Relaxed structures from a DFT study of B on C's site at the threading edge (a-type) dislocation in SiC (P63mc)

They can include metastable forms and reference structures, such as a clean host or a free molecule. Learned potentials proposed many of the starting structures, and made any amorphous part.

The defect in the dipole's cell (BC239Si240, charge -1), relaxed in r2SCAN:
480
Lattice="13.9724 -16.1839 0.0157 16.7774 16.1839 -0.0009 0 0 10.0766" pbc="T T T"
Si 8.989 -8.583 0.009
Si 7.483 -5.982 0.008
Si 3.011 -3.275 0.007
Si 8.901 -3.332 0.01
Si 11.849 -3.199 0.01
Si 14.894 -3.14 0.008
Si 18.031 -3.035 0.01
Si 9.942 -0.521 0.008
Si 12.955 -0.443 0.008
Si 16.01 -0.379 0.018
Si 4.051 2.115 0.008
Si 7.65 2.104 0.021
Si 19.815 2.543 0.013
Si 22.546 2.499 0.037
Si 24.174 5.033 0.015
Si 18.192 5.102 0.013
Si 21.184 5.177 0.026
Si 16.626 7.719 0.004
Si 19.655 7.712 0.009
Si 22.725 7.671 0.009
Si 21.202 10.238 0.005
Si 18.176 10.336 0.003
Si 4.806 -0.774 0.076
Si 7.11 -0.801 0.112
Si 19.129 -0.251 0.104
C 14.846 -13.964 1.897
C 10.417 -11.261 1.891
C 13.491 -11.276 1.896
C 16.629 -11.305 1.905
C 8.985 -8.613 1.888
C 12.03 -8.611 1.893
C 15.114 -8.585 1.898
C 18.235 -8.55 1.902
C 21.334 -8.522 1.903
C 7.48 -6.018 1.879
C 10.495 -5.971 1.889
C 13.523 -5.907 1.895
C 16.614 -5.835 1.897
C 19.764 -5.695 1.903
C 22.902 -5.731 1.896
C 5.957 -3.478 1.851
C 8.901 -3.367 1.886
C 3.026 -3.27 1.888
C 11.843 -3.227 1.898
C 14.873 -3.165 1.9
C 24.644 -3.084 1.894
C 18.004 -3.039 1.904
C 21.41 -2.888 1.872
C 7.287 -0.758 1.938
C 4.676 -0.684 1.926
C 1.845 -0.494 1.872
C 10.02 -0.543 1.886
C 12.945 -0.456 1.891
C 15.928 -0.396 1.896
C 26.59 -0.419 1.886
C 29.615 -0.446 1.891
C 23.603 -0.332 1.863
C 18.853 -0.119 1.909
C 4.109 2.101 1.894
C 7.507 2.063 1.904
C 10.775 2.219 1.895
C 28.511 2.247 1.892
C 13.878 2.298 1.889
C 25.481 2.293 1.89
C 16.843 2.405 1.879
C 22.506 2.385 1.912
C 19.766 2.492 1.869
C 5.821 4.827 1.89
C 8.978 4.896 1.899
C 12.106 4.978 1.892
C 15.163 5.036 1.887
C 24.165 4.988 1.889
C 18.181 5.072 1.888
C 21.182 5.109 1.889
C 22.72 7.633 1.883
C 10.472 7.683 1.888
C 13.57 7.697 1.887
C 16.624 7.701 1.887
C 19.657 7.677 1.884
C 21.202 10.207 1.878
C 18.183 10.322 1.885
C 12.067 10.384 1.882
C 15.149 10.368 1.885
C 16.828 13.027 1.886
C 13.782 13.056 1.883
Si 21.901 -1.028 2.408
Si 21.013 1.182 2.427
Si 13.209 -14.861 2.523
Si 11.912 -12.166 2.524
Si 15.017 -12.18 2.521
Si 10.491 -9.502 2.526
Si 13.562 -9.494 2.524
Si 16.672 -9.482 2.522
Si 19.791 -9.492 2.52
Si 8.993 -6.874 2.525
Si 5.946 -6.834 2.526
Si 12.025 -6.842 2.525
Si 15.093 -6.779 2.523
Si 18.217 -6.687 2.52
Si 21.327 -6.649 2.521
Si 4.451 -4.259 2.517
Si 7.453 -4.302 2.517
Si 10.416 -4.217 2.523
Si 13.406 -4.118 2.525
Si 16.506 -4.02 2.525
Si 26.152 -4.012 2.524
Si 22.97 -3.888 2.518
Si 19.725 -3.787 2.527
Si 5.973 -1.778 2.511
Si 8.72 -1.619 2.522
Si 3.194 -1.507 2.533
Si 11.557 -1.437 2.522
Si 14.532 -1.372 2.522
Si 24.989 -1.309 2.512
Si 28.038 -1.349 2.522
Si 17.616 -1.233 2.528
Si 5.721 0.972 2.469
Si 9.29 1.182 2.505
Si 2.372 1.256 2.502
Si 12.442 1.32 2.516
Si 26.916 1.349 2.523
Si 15.478 1.385 2.52
Si 23.904 1.434 2.52
Si 18.382 1.538 2.52
Si 4.212 3.921 2.497
Si 7.423 3.904 2.498
Si 10.596 4.024 2.509
Si 13.689 4.087 2.517
Si 22.619 4.138 2.531
Si 25.634 4.057 2.523
Si 16.704 4.151 2.52
Si 19.711 4.207 2.528
Si 8.93 6.737 2.51
Si 24.217 6.73 2.527
Si 12.039 6.782 2.514
Si 15.107 6.803 2.52
Si 18.143 6.811 2.525
Si 21.182 6.821 2.53
Si 19.669 9.401 2.524
Si 10.481 9.509 2.508
Si 13.594 9.48 2.514
Si 16.649 9.457 2.521
Si 15.269 12.139 2.516
Si 18.274 12.071 2.521
Si 17.077 14.803 2.513
B 20.766 -0.004 4.178
C 5.956 -1.864 4.329
C 21.865 -1.098 4.34
C 13.24 -14.864 4.423
C 11.93 -12.173 4.419
C 15.032 -12.184 4.421
C 10.5 -9.51 4.417
C 13.57 -9.5 4.42
C 16.677 -9.485 4.425
C 19.794 -9.506 4.43
C 8.998 -6.882 4.409
C 12.025 -6.854 4.417
C 5.946 -6.833 4.406
C 15.09 -6.786 4.424
C 18.218 -6.695 4.428
C 21.328 -6.659 4.428
C 4.444 -4.283 4.389
C 7.455 -4.329 4.394
C 10.413 -4.243 4.407
C 13.384 -4.133 4.42
C 16.486 -4.027 4.429
C 26.17 -4.009 4.426
C 22.977 -3.894 4.433
C 19.729 -3.783 4.433
C 8.751 -1.697 4.402
C 3.235 -1.527 4.407
C 11.521 -1.463 4.418
C 14.495 -1.389 4.419
C 28.069 -1.355 4.419
C 17.564 -1.252 4.422
C 24.992 -1.296 4.408
C 5.654 1.057 4.413
C 9.265 1.181 4.422
C 2.403 1.262 4.414
C 12.402 1.312 4.421
C 26.916 1.348 4.419
C 15.462 1.38 4.422
C 23.818 1.444 4.415
C 18.427 1.627 4.424
C 4.214 3.931 4.408
C 7.413 3.877 4.412
C 10.583 4.013 4.414
C 13.671 4.075 4.417
C 25.644 4.052 4.417
C 16.687 4.159 4.416
C 22.641 4.209 4.407
C 19.702 4.263 4.405
C 8.924 6.723 4.414
C 24.227 6.742 4.413
C 12.033 6.773 4.415
C 15.1 6.8 4.414
C 18.135 6.819 4.41
C 21.18 6.85 4.407
C 19.664 9.401 4.402
C 10.483 9.502 4.414
C 13.599 9.478 4.412
C 16.653 9.456 4.408
C 15.291 12.135 4.408
C 18.29 12.065 4.401
C 17.121 14.79 4.409
Si 14.866 -13.969 5.044
Si 10.425 -11.271 5.046
Si 13.502 -11.283 5.042
Si 16.634 -11.308 5.037
Si 8.991 -8.615 5.046
Si 12.034 -8.619 5.044
Si 15.115 -8.589 5.041
Si 18.237 -8.556 5.04
Si 21.334 -8.53 5.04
Si 7.479 -6.033 5.045
Si 10.493 -5.985 5.045
Si 13.516 -5.913 5.043
Si 16.608 -5.833 5.043
Si 19.761 -5.699 5.035
Si 22.907 -5.731 5.039
Si 5.954 -3.523 5.048
Si 8.895 -3.422 5.05
Si 3.049 -3.283 5.035
Si 11.819 -3.24 5.043
Si 14.846 -3.165 5.042
Si 24.658 -3.064 5.04
Si 17.98 -3.012 5.044
Si 21.42 -2.871 5.035
Si 4.791 -0.699 5.001
Si 12.903 -0.471 5.049
Si 15.915 -0.398 5.045
Si 26.602 -0.424 5.041
Si 23.518 -0.321 4.996
Si 18.909 -0.079 4.998
Si 7.504 2.023 5.037
Si 4.106 2.116 5.019
Si 10.763 2.212 5.038
Si 28.519 2.239 5.044
Si 13.873 2.281 5.043
Si 25.438 2.291 5.047
Si 5.821 4.816 5.027
Si 8.973 4.875 5.025
Si 12.1 4.965 5.034
Si 15.157 5.025 5.042
Si 24.18 5.001 5.049
Si 18.169 5.076 5.045
Si 21.179 5.135 5.042
Si 22.72 7.634 5.047
Si 10.472 7.674 5.029
Si 13.57 7.691 5.036
Si 16.622 7.699 5.04
Si 19.65 7.679 5.044
Si 21.199 10.196 5.042
Si 18.19 10.318 5.038
Si 12.074 10.387 5.031
Si 15.159 10.365 5.035
Si 16.856 13.021 5.035
Si 13.808 13.058 5.029
Si 7.267 -1.023 5.1
Si 9.96 -0.56 5.065
Si 1.916 -0.502 5.055
Si 29.658 -0.454 5.051
Si 16.876 2.405 5.059
Si 22.401 2.497 5.084
Si 19.904 2.551 5.089
C 14.861 -13.965 6.938
C 10.43 -11.253 6.932
C 13.498 -11.271 6.932
C 16.626 -11.301 6.933
C 9 -8.586 6.927
C 12.034 -8.6 6.931
C 15.113 -8.583 6.935
C 18.234 -8.563 6.939
C 21.334 -8.533 6.94
C 7.484 -6.001 6.919
C 10.491 -5.95 6.927
C 13.517 -5.897 6.934
C 16.611 -5.839 6.939
C 19.752 -5.719 6.935
C 22.884 -5.718 6.94
C 5.954 -3.499 6.909
C 8.869 -3.35 6.916
C 3.043 -3.281 6.905
C 11.811 -3.219 6.928
C 14.854 -3.161 6.934
C 17.994 -3.057 6.943
C 24.611 -3.058 6.937
C 21.317 -2.84 6.941
C 5.131 -0.783 6.875
C 6.77 -0.806 6.89
C 2.039 -0.507 6.937
C 9.8 -0.545 6.942
C 12.86 -0.463 6.935
C 29.685 -0.451 6.938
C 15.892 -0.407 6.932
C 26.607 -0.421 6.929
C 18.897 -0.293 6.906
C 23.548 -0.338 6.887
C 4.106 2.119 6.923
C 7.585 2.096 6.934
C 10.797 2.234 6.934
C 28.53 2.245 6.931
C 13.879 2.295 6.933
C 25.497 2.299 6.928
C 16.872 2.364 6.94
C 22.613 2.546 6.931
C 19.752 2.578 6.945
C 5.83 4.807 6.928
C 8.996 4.909 6.92
C 12.113 4.989 6.926
C 15.169 5.031 6.93
C 24.198 5.044 6.929
C 18.167 5.109 6.924
C 21.182 5.168 6.916
C 10.472 7.692 6.925
C 13.572 7.705 6.926
C 16.62 7.72 6.923
C 19.65 7.706 6.919
C 22.724 7.666 6.922
C 21.198 10.22 6.916
C 18.186 10.335 6.918
C 12.061 10.4 6.925
C 15.153 10.382 6.923
C 16.853 13.032 6.918
C 13.789 13.066 6.919
Si 4.58 -2.493 7.546
Si 22.321 0.838 7.544
Si 7.39 5.788 7.548
Si 16.519 -13.105 7.565
Si 13.348 -13.05 7.563
Si 11.981 -10.373 7.564
Si 15.077 -10.386 7.562
Si 18.228 -10.419 7.562
Si 8.953 -10.323 7.57
Si 7.487 -7.717 7.568
Si 10.515 -7.708 7.566
Si 13.562 -7.689 7.563
Si 16.659 -7.659 7.561
Si 19.777 -7.59 7.559
Si 22.879 -7.572 7.562
Si 5.957 -5.184 7.566
Si 8.961 -5.097 7.569
Si 11.964 -5.004 7.563
Si 15.02 -4.957 7.562
Si 18.131 -4.866 7.559
Si 24.495 -4.856 7.559
Si 21.312 -4.746 7.553
Si 7.341 -2.545 7.571
Si 10.244 -2.328 7.565
Si 13.253 -2.252 7.563
Si 16.322 -2.185 7.564
Si 26.263 -2.191 7.561
Si 23.08 -2.073 7.556
Si 19.485 -2.026 7.561
Si 3.758 0.344 7.564
Si 8.088 0.34 7.585
Si 0.563 0.447 7.557
Si 11.232 0.454 7.569
Si 14.293 0.513 7.567
Si 25.157 0.533 7.55
Si 28.211 0.477 7.564
Si 17.298 0.586 7.573
Si 20.092 0.88 7.569
Si 5.84 2.936 7.566
Si 9.129 3.099 7.556
Si 12.286 3.194 7.559
Si 27.056 3.165 7.563
Si 15.33 3.251 7.568
Si 24.111 3.313 7.58
Si 18.256 3.377 7.577
Si 21.19 3.478 7.602
Si 10.525 5.869 7.551
Si 13.622 5.917 7.558
Si 16.651 5.965 7.563
Si 19.661 5.988 7.57
Si 22.711 5.951 7.572
Si 21.189 8.507 7.564
Si 12.027 8.601 7.552
Si 15.105 8.609 7.557
Si 18.146 8.589 7.561
Si 19.73 11.157 7.558
Si 13.641 11.286 7.551
Si 16.709 11.262 7.555
Si 18.427 13.902 7.554
Si 15.386 13.96 7.551
C 7.488 -7.702 9.447
C 5.961 -5.153 9.437
C 4.523 -2.478 9.429
C 7.398 -2.503 9.437
C 3.57 0.372 9.433
C 8.28 0.38 9.442
C 25.052 0.547 9.439
C 22.043 0.831 9.433
C 20.407 0.866 9.445
C 18.298 3.381 9.443
C 16.664 5.972 9.45
C 19.666 6.004 9.447
C 22.715 5.966 9.447
C 21.195 8.519 9.445
C 12.026 8.607 9.45
C 18.144 8.597 9.448
C 19.717 11.164 9.447
C 13.626 11.293 9.447
C 16.693 11.271 9.449
C 18.378 13.914 9.445
C 15.342 13.968 9.446
C 14.442 -15.724 9.456
C 16.491 -13.096 9.469
C 13.315 -13.04 9.46
C 11.968 -10.364 9.457
C 15.067 -10.379 9.464
C 18.227 -10.422 9.469
C 8.941 -10.32 9.453
C 10.515 -7.7 9.455
C 13.562 -7.679 9.461
C 16.661 -7.657 9.464
C 19.775 -7.585 9.467
C 22.88 -7.57 9.467
C 8.976 -5.079 9.452
C 11.978 -4.989 9.459
C 15.035 -4.948 9.461
C 18.143 -4.864 9.463
C 24.485 -4.855 9.46
C 21.315 -4.758 9.459
C 10.293 -2.304 9.454
C 13.301 -2.237 9.46
C 16.375 -2.177 9.466
C 26.223 -2.187 9.46
C 19.566 -2.051 9.488
C 23.042 -2.083 9.458
C 11.335 0.479 9.45
C 14.376 0.534 9.456
C 28.139 0.487 9.454
C 17.425 0.615 9.451
C 5.843 2.895 9.464
C 9.157 3.116 9.464
C 12.319 3.213 9.457
C 27.027 3.177 9.451
C 15.363 3.273 9.45
C 24.078 3.307 9.456
C 21.199 3.515 9.451
C 7.39 5.788 9.456
C 10.534 5.88 9.456
C 13.633 5.929 9.452
C 15.104 8.616 9.45
Si 14.814 -13.96 10.083
Si 13.478 -11.265 10.082
Si 16.61 -11.296 10.083
Si 10.409 -11.246 10.083
Si 12.029 -8.593 10.083
Si 15.109 -8.575 10.081
Si 18.233 -8.557 10.079
Si 21.334 -8.524 10.081
Si 10.499 -5.943 10.084
Si 13.529 -5.884 10.082
Si 16.622 -5.826 10.078
Si 19.753 -5.718 10.079
Si 22.884 -5.719 10.073
Si 5.954 -3.437 10.066
Si 24.586 -3.05 10.076
Si 21.318 -2.889 10.06
Si 1.91 -0.496 10.066
Si 26.519 -0.407 10.078
Si 29.606 -0.441 10.083
Si 23.387 -0.294 10.08
Si 10.852 2.245 10.079
Si 13.937 2.307 10.079
Si 25.454 2.304 10.084
Si 28.485 2.252 10.081
Si 16.932 2.372 10.082
Si 5.83 4.807 10.067
Si 9.011 4.922 10.074
Si 12.134 4.999 10.075
Si 15.191 5.039 10.078
Si 10.479 7.698 10.068
Si 13.577 7.711 10.073
Si 12.052 10.407 10.066
Si 15.142 10.387 10.074
Si 16.818 13.042 10.076
Si 13.756 13.075 10.07

The defect in the dipole's cell (BC239Si240, charge -1), relaxed in r2SCAN with forces of up to 0.18 eV/Å left:
480
Lattice="13.9724 -16.1839 0.0157 16.7774 16.1839 -0.0009 0 0 10.0766" pbc="T T T"
Si 13.486 -11.261 0.013
Si 10.42 -11.234 0.021
Si 8.998 -8.571 0.017
Si 12.037 -8.585 0.011
Si 7.484 -5.977 0.011
Si 10.504 -5.935 0.008
Si 3.005 -3.275 0.01
Si 8.9 -3.329 0.01
Si 21.315 -2.902 0.018
Si 26.491 -0.404 0.028
Si 29.591 -0.44 0.018
Si 4.051 2.108 0.01
Si 7.651 2.099 0.018
Si 25.459 2.315 0.034
Si 28.49 2.258 0.021
Si 22.552 2.516 0.047
Si 19.813 2.563 0.025
Si 18.183 5.115 0.011
Si 24.185 5.051 0.031
Si 21.186 5.182 0.032
Si 16.618 7.727 0.003
Si 19.652 7.717 0.013
Si 22.727 7.678 0.016
Si 21.2 10.24 0.009
Si 18.171 10.339 0.006
Si 16.808 13.043 0.004
Si 13.742 13.078 0
Si 4.799 -0.776 0.079
Si 7.103 -0.801 0.111
Si 19.121 -0.252 0.055
Si 23.295 -0.313 0.102
C 16.818 2.419 1.845
C 14.848 -13.966 1.903
C 13.499 -11.274 1.903
C 16.631 -11.314 1.906
C 10.43 -11.249 1.903
C 8.997 -8.596 1.895
C 12.039 -8.603 1.897
C 15.118 -8.589 1.898
C 18.233 -8.57 1.897
C 21.333 -8.547 1.898
C 7.482 -6.011 1.883
C 10.5 -5.961 1.89
C 13.528 -5.904 1.891
C 16.615 -5.849 1.887
C 22.909 -5.785 1.889
C 19.757 -5.743 1.891
C 5.953 -3.477 1.853
C 8.899 -3.359 1.886
C 3.019 -3.27 1.891
C 11.845 -3.222 1.892
C 14.878 -3.165 1.887
C 18.01 -3.065 1.881
C 24.621 -3.091 1.902
C 21.406 -3.016 1.922
C 7.275 -0.752 1.94
C 4.665 -0.689 1.927
C 1.832 -0.495 1.878
C 10.015 -0.541 1.88
C 12.943 -0.454 1.877
C 15.923 -0.387 1.861
C 26.537 -0.416 1.915
C 29.591 -0.444 1.905
C 18.855 -0.151 1.897
C 4.112 2.092 1.895
C 7.51 2.059 1.899
C 10.773 2.217 1.884
C 13.869 2.301 1.871
C 25.489 2.303 1.908
C 28.517 2.252 1.905
C 22.553 2.446 1.915
C 19.722 2.595 1.877
C 5.821 4.813 1.887
C 8.977 4.885 1.893
C 12.102 4.974 1.883
C 15.151 5.044 1.876
C 24.187 5.018 1.904
C 18.151 5.118 1.884
C 21.183 5.128 1.901
C 22.724 7.645 1.891
C 10.474 7.663 1.884
C 13.563 7.7 1.884
C 16.61 7.721 1.885
C 19.653 7.689 1.889
C 21.199 10.212 1.882
C 18.177 10.328 1.888
C 12.058 10.382 1.885
C 15.138 10.378 1.887
C 16.817 13.03 1.89
C 13.765 13.061 1.891
C 23.423 -0.358 2.006
Si 13.212 -14.86 2.534
Si 11.922 -12.159 2.535
Si 15.021 -12.183 2.526
Si 10.501 -9.489 2.534
Si 13.567 -9.492 2.528
Si 16.672 -9.494 2.521
Si 19.79 -9.511 2.516
Si 8.999 -6.861 2.53
Si 5.946 -6.824 2.531
Si 12.029 -6.834 2.526
Si 15.094 -6.784 2.519
Si 18.212 -6.717 2.512
Si 21.326 -6.685 2.514
Si 4.446 -4.255 2.52
Si 7.451 -4.296 2.52
Si 10.416 -4.208 2.522
Si 13.408 -4.116 2.518
Si 16.507 -4.036 2.511
Si 22.976 -3.97 2.513
Si 26.138 -4.01 2.53
Si 19.713 -3.866 2.515
Si 5.964 -1.78 2.513
Si 8.713 -1.613 2.521
Si 3.183 -1.51 2.536
Si 11.555 -1.434 2.514
Si 14.528 -1.37 2.504
Si 17.556 -1.267 2.492
Si 24.906 -1.307 2.541
Si 28.002 -1.347 2.536
Si 5.732 0.959 2.466
Si 9.289 1.183 2.499
Si 2.374 1.252 2.506
Si 12.435 1.322 2.503
Si 15.462 1.392 2.5
Si 26.923 1.358 2.543
Si 18.354 1.583 2.485
Si 4.213 3.91 2.497
Si 7.423 3.894 2.494
Si 10.595 4.019 2.502
Si 13.683 4.088 2.505
Si 25.648 4.074 2.541
Si 16.691 4.167 2.507
Si 19.674 4.275 2.536
Si 8.931 6.72 2.506
Si 12.038 6.773 2.509
Si 15.1 6.81 2.515
Si 18.127 6.84 2.526
Si 21.182 6.837 2.538
Si 24.23 6.755 2.538
Si 19.665 9.409 2.528
Si 10.485 9.48 2.506
Si 13.587 9.482 2.515
Si 16.639 9.469 2.522
Si 15.256 12.146 2.521
Si 18.265 12.075 2.525
Si 17.06 14.804 2.52
Si 23.915 1.445 2.562
Si 22.645 4.189 2.552
Si 21.056 1.6 2.698
Si 21.722 -1.317 2.886
B 20.131 -0.215 2.874
C 5.949 -1.866 4.33
C 13.268 -14.863 4.434
C 11.95 -12.164 4.431
C 15.04 -12.186 4.426
C 10.516 -9.488 4.425
C 13.576 -9.497 4.424
C 16.678 -9.496 4.424
C 19.793 -9.522 4.426
C 9.004 -6.866 4.413
C 5.944 -6.829 4.411
C 12.029 -6.844 4.417
C 15.089 -6.792 4.42
C 18.212 -6.723 4.421
C 21.328 -6.687 4.424
C 4.439 -4.281 4.393
C 7.452 -4.325 4.396
C 10.412 -4.234 4.405
C 13.383 -4.132 4.412
C 16.48 -4.046 4.415
C 23 -3.967 4.427
C 26.157 -4.006 4.433
C 19.7 -3.856 4.415
C 8.742 -1.692 4.401
C 3.227 -1.53 4.41
C 11.516 -1.461 4.409
C 14.484 -1.391 4.4
C 28.052 -1.355 4.433
C 17.522 -1.281 4.376
C 24.953 -1.295 4.435
C 5.663 1.049 4.414
C 9.259 1.18 4.417
C 2.412 1.257 4.418
C 12.383 1.311 4.408
C 15.414 1.374 4.4
C 26.993 1.357 4.439
C 24.045 1.526 4.442
C 18.324 1.594 4.377
C 4.217 3.921 4.408
C 7.413 3.868 4.409
C 10.58 4.008 4.407
C 13.663 4.074 4.405
C 25.688 4.093 4.436
C 16.676 4.159 4.404
C 22.687 4.24 4.43
C 19.678 4.269 4.416
C 8.924 6.708 4.409
C 12.034 6.764 4.409
C 15.095 6.804 4.409
C 18.124 6.832 4.411
C 21.181 6.841 4.416
C 24.244 6.771 4.423
C 19.661 9.402 4.406
C 10.49 9.474 4.412
C 13.594 9.479 4.413
C 16.645 9.464 4.41
C 15.279 12.139 4.413
C 18.282 12.067 4.405
C 17.11 14.789 4.416
C 21.215 1.669 4.516
Si 18.965 -0.131 4.789
Si 13.516 -11.278 5.049
Si 16.639 -11.315 5.038
Si 12.046 -8.606 5.049
Si 15.12 -8.591 5.041
Si 18.236 -8.574 5.037
Si 21.334 -8.551 5.036
Si 7.479 -6.028 5.049
Si 10.498 -5.974 5.046
Si 13.52 -5.909 5.04
Si 16.608 -5.846 5.035
Si 22.915 -5.777 5.042
Si 19.752 -5.739 5.029
Si 8.891 -3.416 5.049
Si 3.043 -3.285 5.039
Si 11.819 -3.236 5.037
Si 14.845 -3.166 5.027
Si 17.967 -3.028 5.021
Si 21.408 -2.995 4.959
Si 4.783 -0.704 5.003
Si 12.899 -0.47 5.034
Si 15.912 -0.406 5.014
Si 23.6 -0.166 5.047
Si 7.504 2.017 5.034
Si 4.112 2.108 5.02
Si 10.756 2.209 5.03
Si 13.851 2.279 5.027
Si 16.823 2.391 5.035
Si 5.822 4.804 5.024
Si 8.972 4.864 5.019
Si 12.098 4.959 5.026
Si 15.149 5.027 5.032
Si 18.154 5.088 5.045
Si 10.475 7.655 5.026
Si 13.565 7.691 5.032
Si 16.614 7.707 5.04
Si 19.65 7.678 5.047
Si 21.195 10.198 5.047
Si 18.185 10.319 5.041
Si 12.067 10.382 5.032
Si 15.151 10.37 5.038
Si 16.847 13.021 5.04
Si 13.795 13.058 5.038
Si 14.882 -13.97 5.051
Si 10.456 -11.243 5.06
Si 9.005 -8.595 5.055
Si 5.949 -3.522 5.05
Si 24.639 -3.074 5.056
Si 7.257 -1.014 5.096
Si 9.956 -0.559 5.059
Si 1.909 -0.504 5.06
Si 26.602 -0.406 5.065
Si 29.653 -0.45 5.06
Si 28.564 2.246 5.06
Si 25.57 2.34 5.079
Si 19.747 2.526 5.069
Si 22.642 2.512 5.104
Si 24.212 5.038 5.065
Si 21.182 5.114 5.052
Si 22.72 7.637 5.054
C 18.978 -0.306 6.782
C 14.868 -13.965 6.946
C 13.509 -11.267 6.94
C 16.631 -11.306 6.934
C 10.448 -11.238 6.947
C 9.01 -8.573 6.935
C 12.044 -8.591 6.936
C 15.119 -8.584 6.935
C 18.236 -8.574 6.935
C 21.335 -8.548 6.935
C 7.485 -5.997 6.923
C 10.496 -5.942 6.928
C 13.522 -5.894 6.93
C 16.615 -5.845 6.931
C 19.754 -5.736 6.928
C 22.884 -5.738 6.941
C 5.95 -3.499 6.911
C 3.037 -3.281 6.909
C 8.867 -3.347 6.915
C 11.813 -3.215 6.922
C 14.859 -3.161 6.92
C 18.001 -3.062 6.922
C 24.596 -3.058 6.95
C 21.324 -2.833 6.887
C 5.127 -0.785 6.877
C 6.766 -0.808 6.89
C 2.032 -0.509 6.941
C 9.801 -0.545 6.936
C 12.867 -0.462 6.921
C 15.91 -0.41 6.903
C 29.675 -0.448 6.947
C 23.54 -0.317 6.913
C 4.109 2.113 6.925
C 7.585 2.09 6.931
C 10.795 2.231 6.925
C 13.875 2.295 6.917
C 28.548 2.254 6.949
C 16.869 2.366 6.92
C 19.743 2.586 6.932
C 5.832 4.797 6.926
C 8.996 4.9 6.915
C 12.111 4.985 6.918
C 15.165 5.035 6.919
C 18.159 5.117 6.925
C 24.217 5.064 6.946
C 21.186 5.173 6.922
C 10.472 7.681 6.921
C 13.567 7.706 6.923
C 16.613 7.727 6.923
C 19.648 7.708 6.923
C 22.726 7.671 6.929
C 21.195 10.222 6.92
C 18.18 10.337 6.921
C 12.053 10.399 6.926
C 15.144 10.387 6.925
C 16.844 13.034 6.923
C 13.776 13.07 6.927
C 26.594 -0.41 6.953
C 25.533 2.318 6.965
C 22.656 2.564 6.959
Si 18.135 -4.872 7.545
Si 21.314 -4.763 7.54
Si 4.575 -2.494 7.549
Si 16.331 -2.188 7.543
Si 19.509 -2.03 7.509
Si 14.303 0.515 7.546
Si 17.333 0.581 7.506
Si 20.112 0.885 7.535
Si 9.129 3.092 7.55
Si 12.284 3.192 7.548
Si 7.39 5.774 7.544
Si 10.524 5.86 7.546
Si 16.524 -13.109 7.57
Si 13.361 -13.044 7.576
Si 11.995 -10.362 7.574
Si 15.086 -10.386 7.565
Si 18.231 -10.429 7.561
Si 8.97 -10.306 7.583
Si 7.49 -7.712 7.573
Si 10.525 -7.697 7.571
Si 13.57 -7.684 7.564
Si 16.664 -7.664 7.558
Si 19.779 -7.607 7.555
Si 22.878 -7.59 7.561
Si 5.955 -5.183 7.569
Si 8.962 -5.092 7.57
Si 11.969 -4.998 7.561
Si 15.025 -4.957 7.554
Si 24.488 -4.861 7.564
Si 7.338 -2.544 7.571
Si 10.245 -2.326 7.561
Si 13.258 -2.25 7.552
Si 26.251 -2.187 7.574
Si 23.067 -2.066 7.556
Si 3.753 0.341 7.567
Si 8.086 0.337 7.583
Si 0.558 0.448 7.564
Si 11.235 0.454 7.56
Si 28.207 0.486 7.583
Si 25.155 0.553 7.596
Si 22.324 0.864 7.583
Si 5.841 2.927 7.565
Si 27.083 3.183 7.591
Si 15.325 3.253 7.55
Si 24.141 3.339 7.611
Si 18.253 3.383 7.573
Si 21.196 3.477 7.584
Si 13.618 5.917 7.551
Si 16.644 5.971 7.56
Si 19.66 5.989 7.572
Si 22.716 5.956 7.581
Si 21.188 8.508 7.569
Si 12.022 8.598 7.55
Si 15.098 8.613 7.557
Si 18.142 8.591 7.563
Si 19.726 11.157 7.562
Si 13.632 11.288 7.555
Si 16.702 11.263 7.559
Si 18.42 13.901 7.559
Si 15.377 13.962 7.558
C 5.96 -5.152 9.44
C 18.147 -4.875 9.449
C 4.518 -2.48 9.431
C 7.395 -2.502 9.438
C 13.305 -2.235 9.45
C 16.379 -2.182 9.446
C 3.562 0.368 9.436
C 8.278 0.376 9.439
C 11.335 0.477 9.441
C 14.379 0.536 9.435
C 17.44 0.605 9.412
C 12.316 3.211 9.445
C 15.356 3.279 9.43
C 18.294 3.392 9.439
C 21.201 3.521 9.447
C 10.531 5.871 9.449
C 13.626 5.932 9.445
C 16.655 5.981 9.445
C 12.019 8.606 9.449
C 15.096 8.622 9.449
C 18.371 13.914 9.45
C 14.432 -15.724 9.464
C 16.494 -13.101 9.473
C 13.322 -13.036 9.47
C 11.98 -10.356 9.466
C 15.074 -10.38 9.467
C 18.23 -10.432 9.467
C 8.953 -10.308 9.465
C 7.492 -7.697 9.453
C 10.524 -7.692 9.459
C 13.57 -7.676 9.461
C 16.667 -7.663 9.46
C 19.777 -7.603 9.46
C 22.878 -7.588 9.462
C 8.978 -5.075 9.453
C 11.983 -4.984 9.456
C 15.041 -4.949 9.453
C 24.476 -4.859 9.464
C 21.313 -4.768 9.455
C 10.293 -2.303 9.451
C 26.205 -2.184 9.473
C 19.572 -2.055 9.464
C 23.014 -2.086 9.476
C 25.014 0.548 9.499
C 28.122 0.492 9.473
C 22.023 0.84 9.471
C 20.394 0.882 9.451
C 5.843 2.885 9.462
C 9.157 3.109 9.457
C 27.037 3.189 9.474
C 24.092 3.324 9.479
C 7.39 5.775 9.451
C 19.665 6.009 9.451
C 22.72 5.973 9.457
C 21.195 8.522 9.45
C 18.139 8.601 9.45
C 19.713 11.165 9.451
C 13.615 11.296 9.452
C 16.686 11.274 9.452
C 15.33 13.97 9.453
Si 14.816 -13.961 10.09
Si 16.614 -11.302 10.085
Si 15.115 -8.576 10.081
Si 18.234 -8.571 10.075
Si 21.333 -8.543 10.076
Si 13.534 -5.881 10.078
Si 16.625 -5.833 10.069
Si 19.751 -5.74 10.066
Si 22.882 -5.741 10.068
Si 5.95 -3.436 10.068
Si 11.852 -3.195 10.08
Si 14.898 -3.141 10.072
Si 24.568 -3.051 10.084
Si 18.037 -3.045 10.063
Si 1.901 -0.498 10.072
Si 9.942 -0.521 10.078
Si 12.957 -0.441 10.07
Si 16.011 -0.38 10.057
Si 10.851 2.243 10.07
Si 13.933 2.31 10.062
Si 16.925 2.378 10.051
Si 5.831 4.795 10.064
Si 9.011 4.913 10.069
Si 12.131 4.995 10.067
Si 15.185 5.044 10.069
Si 10.477 7.686 10.064
Si 13.571 7.713 10.07
Si 12.045 10.405 10.069
Si 15.134 10.392 10.076
